Relaxed structures from a DFT study of MoHO2F adsorbed on Mo(110)

They can include metastable forms and reference structures, such as a clean host or a free molecule. Learned potentials proposed many of the starting structures, and made any amorphous part.

A slab (FHMo65O2), relaxed in rev-vdW-DF2 with the first 32 atoms held:
69
Lattice="10.9074 0 0 -3.6358 10.2836 0 0 0 22.5" pbc="T T F"
Mo 0 0 6
Mo 2.727 0 6
Mo 5.454 0 6
Mo 8.181 0 6
Mo -0.909 2.571 6
Mo 1.818 2.571 6
Mo 4.545 2.571 6
Mo 7.272 2.571 6
Mo -1.818 5.142 6
Mo 0.909 5.142 6
Mo 3.636 5.142 6
Mo 6.363 5.142 6
Mo -2.727 7.713 6
Mo 0 7.713 6
Mo 2.727 7.713 6
Mo 5.454 7.713 6
Mo 0.909 1.285 8.226
Mo 3.636 1.285 8.226
Mo 6.363 1.285 8.226
Mo 9.089 1.285 8.226
Mo 0 3.856 8.226
Mo 2.727 3.856 8.226
Mo 5.454 3.856 8.226
Mo 8.181 3.856 8.226
Mo -0.909 6.427 8.226
Mo 1.818 6.427 8.226
Mo 4.545 6.427 8.226
Mo 7.272 6.427 8.226
Mo -1.818 8.998 8.226
Mo 0.909 8.998 8.226
Mo 3.636 8.998 8.226
Mo 6.363 8.998 8.226
Mo 5.45 0.015 10.439
Mo 8.215 0.027 10.432
Mo 4.548 2.567 10.449
Mo 0.877 5.118 10.445
Mo 9.068 5.146 10.449
Mo -0.908 2.571 10.471
Mo 1.823 2.559 10.469
Mo 7.267 2.583 10.463
Mo 3.639 5.128 10.451
Mo 6.346 5.149 10.473
Mo -2.726 7.712 10.482
Mo 0.003 7.695 10.495
Mo 2.723 7.713 10.466
Mo 5.456 7.728 10.482
Mo -3.615 10.278 10.454
Mo -0.892 10.274 10.478
Mo 3.649 1.228 12.606
Mo 0.896 1.267 12.619
Mo 6.334 1.298 12.603
Mo 9.098 1.289 12.563
Mo -0.013 3.849 12.565
Mo 2.755 3.831 12.592
Mo 5.453 3.894 12.612
Mo 8.194 3.88 12.617
Mo 1.83 6.321 12.599
Mo 7.407 6.384 12.612
Mo -1.962 9.043 12.61
Mo 3.594 9.117 12.582
Mo 4.596 6.421 12.718
Mo -0.891 6.476 12.732
Mo 6.327 8.939 12.717
Mo 0.908 8.977 12.73
H 3.131 5.965 14.037
O 0.586 7.313 13.989
O 4.786 8.143 14.005
Mo 2.718 7.787 14.485
F 2.306 8.439 16.221

A slab (FHMo65O2), relaxed in rev-vdW-DF2 with the first 32 atoms held:
69
Lattice="10.9074 0 0 -3.6358 10.2836 0 0 0 22.5" pbc="T T F"
Mo 0 0 6
Mo 2.727 0 6
Mo 5.454 0 6
Mo 8.181 0 6
Mo -0.909 2.571 6
Mo 1.818 2.571 6
Mo 4.545 2.571 6
Mo 7.272 2.571 6
Mo -1.818 5.142 6
Mo 0.909 5.142 6
Mo 3.636 5.142 6
Mo 6.363 5.142 6
Mo -2.727 7.713 6
Mo 0 7.713 6
Mo 2.727 7.713 6
Mo 5.454 7.713 6
Mo 0.909 1.285 8.226
Mo 3.636 1.285 8.226
Mo 6.363 1.285 8.226
Mo 9.089 1.285 8.226
Mo 0 3.856 8.226
Mo 2.727 3.856 8.226
Mo 5.454 3.856 8.226
Mo 8.181 3.856 8.226
Mo -0.909 6.427 8.226
Mo 1.818 6.427 8.226
Mo 4.545 6.427 8.226
Mo 7.272 6.427 8.226
Mo -1.818 8.998 8.226
Mo 0.909 8.998 8.226
Mo 3.636 8.998 8.226
Mo 6.363 8.998 8.226
Mo 5.465 0.038 10.445
Mo 4.533 2.59 10.448
Mo 9.075 5.101 10.431
Mo 5.458 7.711 10.449
Mo 8.165 7.711 10.439
Mo 2.744 0.003 10.495
Mo 8.193 -0.001 10.469
Mo -0.898 2.554 10.454
Mo 1.819 2.571 10.481
Mo 7.272 2.571 10.471
Mo 0.895 5.135 10.482
Mo 6.35 5.143 10.463
Mo 3.624 5.155 10.472
Mo -0.002 7.717 10.466
Mo 2.741 7.714 10.451
Mo -3.621 10.271 10.478
Mo 6.363 1.3 12.566
Mo 9.102 1.303 12.619
Mo 0.818 1.407 12.609
Mo 2.812 3.743 12.612
Mo 5.435 3.836 12.616
Mo 8.179 3.847 12.562
Mo -1.036 6.429 12.581
Mo 4.509 6.416 12.611
Mo 7.248 6.451 12.603
Mo 1.011 9.021 12.601
Mo 3.669 8.98 12.592
Mo 6.42 9.006 12.606
Mo 3.595 1.253 12.732
Mo 0.043 3.91 12.716
Mo 1.842 6.381 12.719
Mo -1.8 9.008 12.731
O 0.279 5.631 14.006
H 1.78 7.916 14.038
O -0.339 9.867 13.989
Mo -0.079 7.697 14.484
F -0.848 7.883 16.21

A slab (FHMo65O2), relaxed in rev-vdW-DF2 with the first 32 atoms held:
69
Lattice="10.9074 0 0 -3.6358 10.2836 0 0 0 22.5" pbc="T T F"
Mo 0 0 6
Mo 2.727 0 6
Mo 5.454 0 6
Mo 8.181 0 6
Mo -0.909 2.571 6
Mo 1.818 2.571 6
Mo 4.545 2.571 6
Mo 7.272 2.571 6
Mo -1.818 5.142 6
Mo 0.909 5.142 6
Mo 3.636 5.142 6
Mo 6.363 5.142 6
Mo -2.727 7.713 6
Mo 0 7.713 6
Mo 2.727 7.713 6
Mo 5.454 7.713 6
Mo 0.909 1.285 8.226
Mo 3.636 1.285 8.226
Mo 6.363 1.285 8.226
Mo 9.089 1.285 8.226
Mo 0 3.856 8.226
Mo 2.727 3.856 8.226
Mo 5.454 3.856 8.226
Mo 8.181 3.856 8.226
Mo -0.909 6.427 8.226
Mo 1.818 6.427 8.226
Mo 4.545 6.427 8.226
Mo 7.272 6.427 8.226
Mo -1.818 8.998 8.226
Mo 0.909 8.998 8.226
Mo 3.636 8.998 8.226
Mo 6.363 8.998 8.226
Mo 9.061 5.12 10.435
Mo 2.738 0.017 10.459
Mo 5.457 0.021 10.452
Mo 8.173 0.001 10.452
Mo 1.818 2.577 10.451
Mo 4.546 2.573 10.474
Mo 7.271 2.565 10.473
Mo 9.998 2.568 10.454
Mo 0.915 5.145 10.459
Mo 3.644 5.144 10.456
Mo 6.352 5.129 10.452
Mo -2.717 7.698 10.482
Mo 0.008 7.742 10.461
Mo 2.718 7.722 10.479
Mo 5.467 7.705 10.488
Mo 7.268 10.278 10.47
Mo 0.893 1.334 12.614
Mo 3.647 1.254 12.581
Mo 6.348 1.258 12.6
Mo 9.085 1.269 12.606
Mo 0.019 3.806 12.599
Mo 2.726 3.876 12.602
Mo 5.471 3.894 12.596
Mo 8.184 3.873 12.601
Mo -0.859 6.351 12.624
Mo 4.522 6.433 12.603
Mo 3.637 8.995 12.604
Mo 1.879 6.37 12.663
Mo 7.342 6.423 12.706
Mo 0.88 8.96 12.691
Mo 6.283 9.062 12.661
Mo -1.873 9.16 12.686
O 0.522 7.325 13.947
O 7.54 8.063 14.02
H -1.166 9.075 14.444
Mo -1.641 7.308 14.689
F -0.984 6.44 16.221

A slab (FHMo65O2), relaxed in rev-vdW-DF2 with the first 32 atoms held:
69
Lattice="10.9074 0 0 -3.6358 10.2836 0 0 0 22.5" pbc="T T F"
Mo 0 0 6
Mo 2.727 0 6
Mo 5.454 0 6
Mo 8.181 0 6
Mo -0.909 2.571 6
Mo 1.818 2.571 6
Mo 4.545 2.571 6
Mo 7.272 2.571 6
Mo -1.818 5.142 6
Mo 0.909 5.142 6
Mo 3.636 5.142 6
Mo 6.363 5.142 6
Mo -2.727 7.713 6
Mo 0 7.713 6
Mo 2.727 7.713 6
Mo 5.454 7.713 6
Mo 0.909 1.285 8.226
Mo 3.636 1.285 8.226
Mo 6.363 1.285 8.226
Mo 9.089 1.285 8.226
Mo 0 3.856 8.226
Mo 2.727 3.856 8.226
Mo 5.454 3.856 8.226
Mo 8.181 3.856 8.226
Mo -0.909 6.427 8.226
Mo 1.818 6.427 8.226
Mo 4.545 6.427 8.226
Mo 7.272 6.427 8.226
Mo -1.818 8.998 8.226
Mo 0.909 8.998 8.226
Mo 3.636 8.998 8.226
Mo 6.363 8.998 8.226
Mo 4.561 2.591 10.443
Mo 0.909 5.134 10.447
Mo -0.03 7.689 10.437
Mo 5.458 0.027 10.466
Mo 8.17 0.007 10.482
Mo 1.816 2.564 10.47
Mo 7.271 2.593 10.453
Mo 9.987 2.572 10.451
Mo 3.638 5.145 10.45
Mo 9.085 5.135 10.472
Mo 6.364 5.151 10.473
Mo 2.735 7.714 10.457
Mo 5.46 7.717 10.455
Mo 8.169 7.705 10.456
Mo -3.62 10.275 10.492
Mo -0.902 10.263 10.483
Mo 9.085 1.283 12.602
Mo -0.006 3.843 12.61
Mo 5.453 3.816 12.588
Mo 8.168 3.831 12.598
Mo 2.713 3.903 12.603
Mo -0.901 6.431 12.587
Mo 1.85 6.36 12.602
Mo 4.545 6.45 12.606
Mo 7.273 6.468 12.595
Mo 0.98 8.864 12.625
Mo 6.346 9.008 12.613
Mo 6.299 1.263 12.702
Mo 0.827 1.364 12.656
Mo 3.597 1.388 12.659
Mo 3.694 8.944 12.664
Mo -1.787 9.017 12.743
O 2.303 9.928 13.938
O 2.133 0.447 14.017
H -0.469 8.322 14.013
Mo 0.236 10.028 14.68
F 1.061 10.059 16.375
